Relaxed structures: Pm-3m Ni3Si(100) on Pbcn MgNb2O6(110)

6 cells of Ni3Si(100) on 1 of MgNb2O6(110), with [011] along [001]; the film is strained by +4.0% and +2.5% in the plane and −3.3% along its normal. The learned potential PET-MAD placed the film on the substrate, for up to three pairs of terminations. DFT then relaxed up to 6 Å on each side of the interface, with the rest of the substrate held and the rest of the film rigid, and the same atoms of each slab alone.

The interface (16 Mg, 32 Nb, 72 Ni, 96 O and 24 Si atoms), relaxed in r2SCAN+rVV10:
240
Lattice="5.0143 0 0 0 15.2552 0 0 0 48" pbc="T T F"
O 2.719 7.201 7.126
O 4.798 14.829 7.131
O 2.227 4.465 7.886
O 0.282 12.093 7.882
O 2.836 1.592 8.007
O 4.68 9.217 8.008
Mg 1.293 0.384 8.105
Nb 3.44 5.854 8.073
Mg 1.21 8.012 8.102
Nb 4.08 13.479 8.073
O 0.294 6.285 8.41
O 2.212 13.914 8.409
O 4.566 3.9 8.97
O 2.956 11.528 8.963
Nb 3.636 2.23 9.452
Nb 3.883 9.858 9.453
O 0.297 1.298 9.57
O 2.208 8.926 9.569
Nb 1.12 4.806 9.662
Nb 1.387 12.434 9.661
O 2.741 6.151 9.787
O 4.78 13.774 9.788
O 2.072 3.257 10.323
O 0.435 10.887 10.321
O 2.79 0.79 10.66
O 4.729 8.421 10.663
O 0.438 5.556 11.185
O 2.07 13.183 11.184
Nb 1.197 1.511 11.482
Mg 3.782 6.717 11.456
Nb 1.309 9.139 11.482
Mg 3.74 14.344 11.454
O 4.579 2.722 11.587
O 2.942 10.354 11.585
O 0.429 0.021 12.132
O 2.079 7.651 12.132
O 2.961 5.082 12.476
O 4.561 12.709 12.477
O 2.104 2.35 12.98
O 0.403 9.977 12.98
Nb 3.751 3.592 13.106
Nb 3.771 11.22 13.106
Mg 1.254 6.005 13.152
Mg 1.254 13.633 13.152
O 4.572 7.154 13.297
O 2.949 14.782 13.297
O 0.36 4.271 13.862
O 2.147 11.899 13.862
O 4.611 1.827 14.283
O 2.911 9.454 14.283
Nb 3.751 0.152 14.787
Nb 3.771 7.779 14.787
O 2.147 6.766 14.864
O 0.36 14.394 14.864
O 2.867 3.824 14.975
O 4.654 11.452 14.975
Nb 1.244 2.811 15.051
Nb 1.264 10.439 15.051
O 2.104 1.136 15.555
O 0.403 8.764 15.555
O 4.654 6.319 15.976
O 2.867 13.947 15.976
O 0.442 3.436 16.541
O 2.065 11.064 16.541
Mg 3.761 4.586 16.686
Nb 1.264 6.998 16.733
Mg 3.761 12.213 16.686
Nb 1.244 14.626 16.733
O 4.611 0.613 16.858
O 2.911 8.241 16.858
O 2.065 5.516 17.376
O 0.442 13.144 17.376
O 2.949 2.956 17.737
O 4.572 10.584 17.737
O 2.104 0.232 18.255
O 0.403 7.859 18.255
Nb 3.751 1.474 18.381
Mg 1.254 3.887 18.427
Nb 3.771 9.102 18.381
Mg 1.254 11.514 18.427
O 4.572 5.036 18.572
O 2.949 12.664 18.572
O 0.36 2.153 19.137
O 2.147 9.781 19.137
O 2.911 7.336 19.558
O 4.611 14.964 19.558
O 2.147 4.648 20.139
Nb 3.771 5.661 20.062
O 0.36 12.276 20.139
Nb 3.751 13.289 20.062
O 2.867 1.706 20.25
O 4.654 9.334 20.25
Nb 1.244 0.693 20.326
Nb 1.264 8.321 20.326
O 0.403 6.646 20.831
O 2.104 14.273 20.831
O 4.654 4.201 21.252
O 2.867 11.829 21.252
O 0.442 1.318 21.816
O 2.065 8.946 21.816
Mg 3.761 2.467 21.961
Nb 1.264 4.88 22.008
Mg 3.761 10.095 21.961
Nb 1.244 12.508 22.008
O 2.911 6.123 22.133
O 4.611 13.75 22.133
O 2.064 3.402 22.641
O 0.442 11.027 22.628
O 2.926 0.834 23.002
O 4.594 8.457 23.004
O 0.446 5.744 23.552
Nb 3.811 6.961 23.633
O 2.055 13.376 23.552
Nb 3.706 14.589 23.629
Mg 1.23 1.766 23.723
Mg 1.284 9.397 23.707
O 2.944 10.589 23.846
O 4.58 2.958 23.854
O 0.244 0.075 24.514
O 2.25 7.694 24.51
O 2.931 5.247 24.814
O 4.587 12.892 24.81
O 0.338 10.169 25.328
O 2.2 2.501 25.382
Nb 3.787 3.559 25.373
Nb 3.759 11.175 25.361
O 4.735 7.171 25.498
O 2.765 14.813 25.486
Nb 1.348 6.176 25.662
Nb 1.15 13.799 25.667
O 0.433 4.572 26.197
O 2.089 12.213 26.185
O 4.731 2.171 26.505
O 2.836 9.809 26.508
Mg 3.862 0.479 26.789
Mg 3.653 8.09 26.838
O 2.139 6.802 27.211
O 0.367 14.48 27.205
Nb 1.38 2.827 27.318
O 2.867 4.045 27.297
Nb 1.157 10.487 27.295
O 4.685 11.706 27.295
O 0.23 8.889 27.633
O 2.304 1.214 27.75
Ni 2.663 4.347 29.129
Ni 2.52 6.878 29.102
Ni 0.027 14.364 29.089
Ni 4.969 11.867 29.156
Ni 0.159 4.223 29.289
Ni 2.512 11.896 29.296
Ni 2.563 14.386 29.336
Ni 0.035 6.715 29.359
Ni 0.064 9.247 29.443
Ni 2.592 1.68 29.513
Ni 0.079 1.791 29.514
Ni 2.554 9.407 29.47
Si 3.798 5.548 30.844
Si 1.248 13.12 30.793
Ni 1.214 0.277 30.929
Si 3.855 0.297 30.884
Si 1.351 3.107 30.892
Ni 3.77 3.132 30.938
Ni 1.443 5.515 30.895
Ni 3.735 7.931 30.921
Si 1.34 7.98 30.881
Ni 1.226 10.715 30.92
Si 3.818 10.691 30.856
Ni 3.894 13.181 30.9
Ni 0.062 1.745 32.5
Ni 2.566 1.67 32.459
Ni 0.068 6.772 32.548
Ni 0.044 9.306 32.49
Ni 2.554 9.358 32.511
Ni 2.558 11.9 32.541
Ni 2.557 4.25 32.63
Ni 0.063 4.282 32.564
Ni 2.553 6.789 32.634
Ni 0.034 11.884 32.604
Ni 0.037 14.417 32.644
Ni 2.55 14.397 32.564
Ni 1.302 0.436 34.222
Si 3.809 0.436 34.222
Si 1.302 2.979 34.222
Ni 3.809 2.979 34.222
Ni 1.302 5.521 34.222
Si 3.809 5.521 34.222
Si 1.302 8.064 34.222
Ni 3.809 8.064 34.222
Ni 1.302 10.606 34.222
Si 3.809 10.606 34.222
Si 1.302 13.149 34.222
Ni 3.809 13.149 34.222
Ni 0.048 1.708 35.894
Ni 2.555 1.708 35.894
Ni 0.048 4.25 35.894
Ni 2.555 4.25 35.894
Ni 0.048 6.793 35.894
Ni 2.555 6.793 35.894
Ni 0.048 9.335 35.894
Ni 2.555 9.335 35.894
Ni 0.048 11.878 35.894
Ni 2.555 11.878 35.894
Ni 0.048 14.42 35.894
Ni 2.555 14.42 35.894
Si 3.812 0.436 37.539
Si 1.305 2.978 37.539
Si 3.812 5.521 37.539
Si 1.305 8.063 37.539
Si 3.812 10.606 37.539
Si 1.305 13.149 37.539
Ni 1.301 0.437 37.555
Ni 3.808 2.979 37.555
Ni 1.301 5.522 37.555
Ni 3.808 8.065 37.555
Ni 1.301 10.607 37.555
Ni 3.808 13.149 37.555
Ni 0.047 1.707 39.226
Ni 2.556 1.706 39.228
Ni 0.049 4.249 39.228
Ni 2.554 4.25 39.226
Ni 0.047 6.792 39.226
Ni 2.556 6.792 39.228
Ni 0.049 9.334 39.228
Ni 2.554 9.335 39.226
Ni 0.047 11.877 39.226
Ni 2.556 11.877 39.228
Ni 0.049 14.419 39.228
Ni 2.554 14.42 39.226
Si 3.81 0.434 40.781
Si 1.303 2.977 40.781
Si 3.81 5.52 40.781
Si 1.303 8.062 40.781
Si 3.81 10.605 40.781
Si 1.303 13.147 40.781
Ni 1.305 0.437 40.906
Ni 3.812 2.98 40.906
Ni 1.305 5.522 40.906
Ni 3.812 8.065 40.906
Ni 1.305 10.607 40.906
Ni 3.812 13.15 40.906

The strained slab of Pm-3m Ni3Si(100) alone (72 Ni and 24 Si atoms), relaxed in r2SCAN+rVV10:
96
Lattice="5.0143 0 0 0 15.2552 0 0 0 25.6" pbc="T T F"
Ni 0.052 1.703 7.022
Ni 2.56 1.701 7.022
Ni 0.052 4.244 7.02
Ni 2.559 4.245 7.02
Ni 0.052 6.787 7.022
Ni 2.559 6.786 7.022
Ni 0.052 9.329 7.021
Ni 2.56 9.33 7.021
Ni 0.052 11.873 7.022
Ni 2.559 11.871 7.022
Ni 0.051 14.414 7.02
Ni 2.558 14.414 7.02
Si 3.813 0.43 8.528
Si 1.306 2.974 8.528
Si 3.814 5.515 8.528
Si 1.306 8.059 8.528
Si 3.813 10.6 8.528
Si 1.306 13.144 8.528
Ni 1.304 0.429 8.598
Ni 3.812 2.974 8.598
Ni 1.304 5.514 8.599
Ni 3.812 8.058 8.598
Ni 1.305 10.6 8.598
Ni 3.812 13.145 8.599
Ni 0.051 1.701 10.235
Ni 2.558 1.702 10.235
Ni 0.051 4.244 10.237
Ni 2.558 4.244 10.236
Ni 0.052 6.787 10.236
Ni 2.559 6.786 10.235
Ni 0.051 9.329 10.236
Ni 2.558 9.329 10.236
Ni 0.051 11.871 10.236
Ni 2.558 11.872 10.236
Ni 0.052 14.414 10.237
Ni 2.559 14.415 10.237
Ni 1.305 0.43 11.895
Si 3.812 0.43 11.895
Si 1.305 2.973 11.895
Ni 3.812 2.973 11.895
Ni 1.305 5.515 11.895
Si 3.812 5.515 11.895
Si 1.305 8.058 11.895
Ni 3.812 8.058 11.895
Ni 1.305 10.6 11.895
Si 3.812 10.6 11.895
Si 1.305 13.143 11.895
Ni 3.812 13.143 11.895
Ni 0.052 1.702 13.566
Ni 2.559 1.702 13.566
Ni 0.052 4.244 13.566
Ni 2.559 4.244 13.566
Ni 0.052 6.787 13.566
Ni 2.559 6.787 13.566
Ni 0.052 9.329 13.566
Ni 2.559 9.329 13.566
Ni 0.052 11.872 13.566
Ni 2.559 11.872 13.566
Ni 0.052 14.414 13.566
Ni 2.559 14.414 13.566
Ni 1.304 0.431 15.228
Si 3.816 0.43 15.212
Si 1.309 2.973 15.212
Ni 3.812 2.974 15.228
Ni 1.304 5.516 15.228
Si 3.816 5.515 15.212
Si 1.309 8.058 15.212
Ni 3.812 8.059 15.228
Ni 1.304 10.601 15.228
Si 3.816 10.6 15.212
Si 1.309 13.143 15.212
Ni 3.812 13.144 15.228
Ni 0.051 1.701 16.899
Ni 2.56 1.701 16.9
Ni 0.052 4.243 16.9
Ni 2.558 4.244 16.899
Ni 0.051 6.786 16.899
Ni 2.56 6.786 16.9
Ni 0.052 9.328 16.9
Ni 2.558 9.329 16.899
Ni 0.051 11.871 16.899
Ni 2.56 11.871 16.9
Ni 0.052 14.413 16.9
Ni 2.558 14.414 16.899
Si 3.814 0.429 18.453
Si 1.307 2.971 18.453
Si 3.814 5.514 18.453
Si 1.307 8.056 18.453
Si 3.814 10.599 18.453
Si 1.307 13.141 18.453
Ni 1.308 0.431 18.578
Ni 3.815 2.974 18.578
Ni 1.308 5.516 18.578
Ni 3.815 8.059 18.578
Ni 1.308 10.601 18.578
Ni 3.815 13.144 18.578

The interface (16 Mg, 32 Nb, 72 Ni, 96 O and 24 Si atoms), relaxed in r2SCAN+rVV10:
240
Lattice="5.0143 0 0 0 15.2552 0 0 0 48" pbc="T T F"
O 2.719 7.201 7.106
O 4.798 14.829 7.111
O 2.227 4.465 7.866
O 0.282 12.093 7.862
O 2.836 1.592 7.987
O 4.68 9.217 7.988
Mg 1.293 0.384 8.085
Nb 3.44 5.854 8.053
Mg 1.21 8.012 8.082
Nb 4.08 13.479 8.053
O 0.294 6.285 8.39
O 2.212 13.914 8.389
O 4.566 3.9 8.95
O 2.956 11.528 8.943
Nb 3.636 2.23 9.433
Nb 3.883 9.858 9.433
O 2.208 8.926 9.549
O 0.297 1.298 9.55
Nb 1.12 4.806 9.642
Nb 1.387 12.434 9.641
O 2.741 6.151 9.767
O 4.78 13.774 9.768
O 2.072 3.257 10.303
O 0.435 10.887 10.301
O 2.79 0.79 10.64
O 4.729 8.421 10.643
O 0.438 5.556 11.166
O 2.07 13.183 11.164
Mg 3.782 6.717 11.436
Mg 3.74 14.344 11.435
Nb 1.197 1.511 11.462
Nb 1.309 9.139 11.462
O 4.579 2.722 11.568
O 2.942 10.354 11.565
O 0.429 0.021 12.112
O 2.079 7.651 12.112
O 2.961 5.082 12.456
O 4.561 12.709 12.457
O 2.104 2.35 12.96
O 0.403 9.977 12.96
Nb 3.751 3.592 13.086
Mg 1.254 6.005 13.132
Nb 3.771 11.22 13.086
Mg 1.254 13.633 13.132
O 4.572 7.154 13.278
O 2.949 14.782 13.278
O 0.36 4.271 13.842
O 2.147 11.899 13.842
O 4.611 1.827 14.263
O 2.911 9.454 14.263
Nb 3.751 0.152 14.767
O 2.147 6.766 14.844
Nb 3.771 7.779 14.767
O 0.36 14.394 14.844
Nb 1.244 2.811 15.031
O 2.867 3.824 14.955
Nb 1.264 10.439 15.031
O 4.654 11.452 14.955
O 2.104 1.136 15.536
O 0.403 8.764 15.536
O 4.654 6.319 15.957
O 2.867 13.947 15.957
O 0.442 3.436 16.521
O 2.065 11.064 16.521
Mg 3.761 4.586 16.666
Nb 1.264 6.998 16.713
Mg 3.761 12.213 16.666
Nb 1.244 14.626 16.713
O 4.611 0.613 16.838
O 2.911 8.241 16.838
O 2.065 5.516 17.356
O 0.442 13.144 17.356
O 2.949 2.956 17.717
O 4.572 10.584 17.717
O 2.104 0.232 18.235
O 0.403 7.859 18.235
Nb 3.751 1.474 18.361
Mg 1.254 3.887 18.407
Nb 3.771 9.102 18.361
Mg 1.254 11.514 18.407
O 4.572 5.036 18.553
O 2.949 12.664 18.553
O 0.36 2.153 19.117
O 2.147 9.781 19.117
O 2.911 7.336 19.538
O 4.611 14.964 19.538
Nb 3.771 5.661 20.042
Nb 3.751 13.289 20.042
O 2.147 4.648 20.119
O 0.36 12.276 20.119
O 2.867 1.706 20.23
O 4.654 9.334 20.23
Nb 1.244 0.693 20.306
Nb 1.264 8.321 20.306
O 0.403 6.646 20.811
O 2.104 14.273 20.811
O 4.654 4.201 21.232
O 2.867 11.829 21.232
O 0.442 1.318 21.796
O 2.065 8.946 21.796
Mg 3.761 2.467 21.941
Mg 3.761 10.095 21.941
Nb 1.264 4.88 21.988
Nb 1.244 12.508 21.988
O 2.911 6.123 22.113
O 4.611 13.75 22.113
O 2.065 3.399 22.612
O 0.443 11.027 22.612
O 2.935 0.834 23.001
O 4.587 8.462 23.001
O 0.438 5.732 23.532
O 2.07 13.36 23.532
Nb 3.802 6.961 23.623
Nb 3.72 14.589 23.623
Mg 1.241 1.774 23.701
Mg 1.267 9.401 23.701
O 4.577 2.973 23.817
O 2.945 10.599 23.817
O 0.278 0.057 24.482
O 2.23 7.685 24.482
O 2.943 5.251 24.842
O 4.579 12.879 24.842
O 2.174 2.63 25.33
Nb 3.8 3.545 25.336
O 0.334 10.257 25.331
Nb 3.722 11.173 25.336
O 4.723 7.162 25.473
O 2.8 14.789 25.473
Nb 1.333 6.159 25.647
Nb 1.175 13.786 25.646
O 0.433 4.553 26.209
O 2.077 12.18 26.209
O 4.691 2.108 26.42
O 2.833 9.736 26.42
Mg 3.897 0.385 26.837
Mg 3.627 8.012 26.838
O 2.139 6.737 27.188
O 0.37 14.365 27.188
Nb 1.279 2.753 27.306
Nb 1.23 10.381 27.306
O 2.314 1.251 27.516
O 0.195 8.878 27.516
O 2.881 4.009 27.57
O 4.644 11.636 27.571
Si 2.59 4.16 29.248
Ni 2.466 6.789 29.176
Si 4.937 11.786 29.249
Ni 0.046 14.418 29.176
Ni 0.204 3.937 29.333
Ni 2.308 11.564 29.333
Ni 2.36 1.343 29.372
Ni 0.152 8.97 29.372
Si 4.994 1.55 29.621
Si 0.033 6.588 29.582
Si 2.533 9.177 29.62
Si 2.479 14.216 29.582
Ni 3.672 2.832 30.928
Ni 3.747 5.299 30.862
Ni 3.854 10.459 30.929
Ni 3.78 12.927 30.862
Ni 1.309 5.311 30.975
Ni 1.203 12.939 30.974
Ni 3.76 0.221 31.051
Ni 1.256 2.759 31.114
Ni 3.766 7.848 31.051
Ni 1.256 10.387 31.114
Ni 1.224 0.206 31.167
Ni 1.289 7.833 31.167
Ni 4.977 4.083 32.647
Ni 2.549 11.711 32.647
Ni 2.551 1.514 32.701
Si 4.996 1.54 32.735
Si 2.521 4.057 32.741
Si 0 6.539 32.715
Ni 2.562 6.521 32.692
Ni 4.976 9.141 32.701
Si 2.531 9.168 32.735
Si 5.006 11.685 32.741
Ni 4.965 14.149 32.692
Si 2.512 14.166 32.715
Ni 1.256 0.226 34.362
Ni 3.764 0.226 34.362
Ni 1.256 2.768 34.362
Ni 3.764 2.768 34.362
Ni 1.256 5.311 34.362
Ni 3.764 5.311 34.362
Ni 1.256 7.853 34.362
Ni 3.764 7.853 34.362
Ni 1.256 10.396 34.362
Ni 3.764 10.396 34.362
Ni 1.256 12.938 34.362
Ni 3.764 12.938 34.362
Si 0.003 1.497 36.034
Ni 2.51 1.497 36.034
Ni 0.003 4.039 36.034
Si 2.51 4.039 36.034
Si 0.003 6.582 36.034
Ni 2.51 6.582 36.034
Ni 0.003 9.124 36.034
Si 2.51 9.124 36.034
Si 0.003 11.667 36.034
Ni 2.51 11.667 36.034
Ni 0.003 14.209 36.034
Si 2.51 14.209 36.034
Ni 1.255 0.227 37.686
Ni 3.761 0.225 37.686
Ni 1.254 2.768 37.686
Ni 3.762 2.769 37.686
Ni 1.255 5.311 37.686
Ni 3.761 5.31 37.686
Ni 1.254 7.853 37.686
Ni 3.762 7.854 37.686
Ni 1.255 10.397 37.686
Ni 3.761 10.395 37.686
Ni 1.254 12.938 37.686
Ni 3.762 12.939 37.686
Ni 2.509 1.497 39.332
Ni 0.002 4.04 39.332
Ni 2.509 6.582 39.332
Ni 0.002 9.125 39.332
Ni 2.509 11.668 39.332
Ni 0.002 14.21 39.332
Si 0.004 1.497 39.392
Si 2.511 4.04 39.392
Si 0.004 6.582 39.392
Si 2.511 9.125 39.392
Si 0.004 11.667 39.392
Si 2.511 14.21 39.392
Ni 1.258 0.225 40.903
Ni 3.763 0.226 40.903
Ni 1.256 2.768 40.903
Ni 3.765 2.768 40.903
Ni 1.258 5.31 40.903
Ni 3.763 5.311 40.903
Ni 1.256 7.853 40.903
Ni 3.765 7.853 40.903
Ni 1.258 10.395 40.903
Ni 3.763 10.396 40.903
Ni 1.256 12.939 40.903
Ni 3.765 12.938 40.903

The strained slab of Pm-3m Ni3Si(100) alone (72 Ni and 24 Si atoms), relaxed in r2SCAN+rVV10:
96
Lattice="5.0143 0 0 0 15.2552 0 0 0 25.6" pbc="T T F"
Ni 2.511 1.478 6.988
Ni 0.004 4.02 6.988
Ni 2.511 6.563 6.988
Ni 0.004 9.105 6.988
Ni 2.511 11.648 6.988
Ni 0.004 14.191 6.988
Si 0.004 1.478 7.178
Si 2.511 4.021 7.178
Si 0.004 6.563 7.178
Si 2.511 9.106 7.178
Si 0.004 11.649 7.178
Si 2.511 14.191 7.178
Ni 1.258 0.207 8.69
Ni 3.765 0.207 8.69
Ni 1.258 2.749 8.69
Ni 3.765 2.749 8.69
Ni 1.258 5.292 8.69
Ni 3.765 5.292 8.69
Ni 1.258 7.835 8.69
Ni 3.765 7.835 8.69
Ni 1.258 10.377 8.69
Ni 3.765 10.377 8.69
Ni 1.258 12.92 8.69
Ni 3.765 12.92 8.69
Ni 2.511 1.478 10.349
Ni 0.004 4.021 10.349
Ni 2.511 6.563 10.349
Ni 0.004 9.106 10.349
Ni 2.511 11.648 10.349
Ni 0.004 14.191 10.349
Si 0.004 1.478 10.415
Si 2.512 4.021 10.415
Si 0.004 6.564 10.415
Si 2.512 9.106 10.415
Si 0.004 11.649 10.415
Si 2.512 14.191 10.415
Ni 1.258 0.207 12.035
Ni 3.765 0.207 12.035
Ni 1.258 2.749 12.035
Ni 3.765 2.749 12.035
Ni 1.258 5.292 12.035
Ni 3.765 5.292 12.035
Ni 1.258 7.835 12.035
Ni 3.765 7.835 12.035
Ni 1.258 10.377 12.035
Ni 3.765 10.377 12.035
Ni 1.258 12.92 12.035
Ni 3.765 12.92 12.035
Si 0.004 1.478 13.707
Ni 2.511 1.478 13.707
Ni 0.004 4.021 13.707
Si 2.511 4.021 13.707
Si 0.004 6.563 13.707
Ni 2.511 6.563 13.707
Ni 0.004 9.106 13.707
Si 2.511 9.106 13.707
Si 0.004 11.648 13.707
Ni 2.511 11.648 13.707
Ni 0.004 14.191 13.707
Si 2.511 14.191 13.707
Ni 1.256 0.208 15.359
Ni 3.763 0.207 15.359
Ni 1.256 2.749 15.359
Ni 3.763 2.75 15.359
Ni 1.256 5.293 15.359
Ni 3.763 5.292 15.359
Ni 1.256 7.834 15.359
Ni 3.763 7.835 15.359
Ni 1.256 10.378 15.359
Ni 3.763 10.377 15.359
Ni 1.256 12.919 15.359
Ni 3.763 12.921 15.359
Ni 2.511 1.479 17.005
Ni 0.004 4.021 17.005
Ni 2.511 6.564 17.005
Ni 0.004 9.106 17.005
Ni 2.511 11.649 17.005
Ni 0.004 14.191 17.005
Si 0.005 1.479 17.065
Si 2.512 4.021 17.065
Si 0.005 6.564 17.065
Si 2.512 9.106 17.065
Si 0.005 11.649 17.065
Si 2.512 14.191 17.065
Ni 1.259 0.207 18.576
Ni 3.764 0.207 18.576
Ni 1.257 2.75 18.576
Ni 3.766 2.749 18.576
Ni 1.259 5.292 18.576
Ni 3.764 5.292 18.576
Ni 1.257 7.835 18.576
Ni 3.766 7.834 18.576
Ni 1.259 10.377 18.576
Ni 3.764 10.377 18.576
Ni 1.257 12.92 18.576
Ni 3.766 12.919 18.576
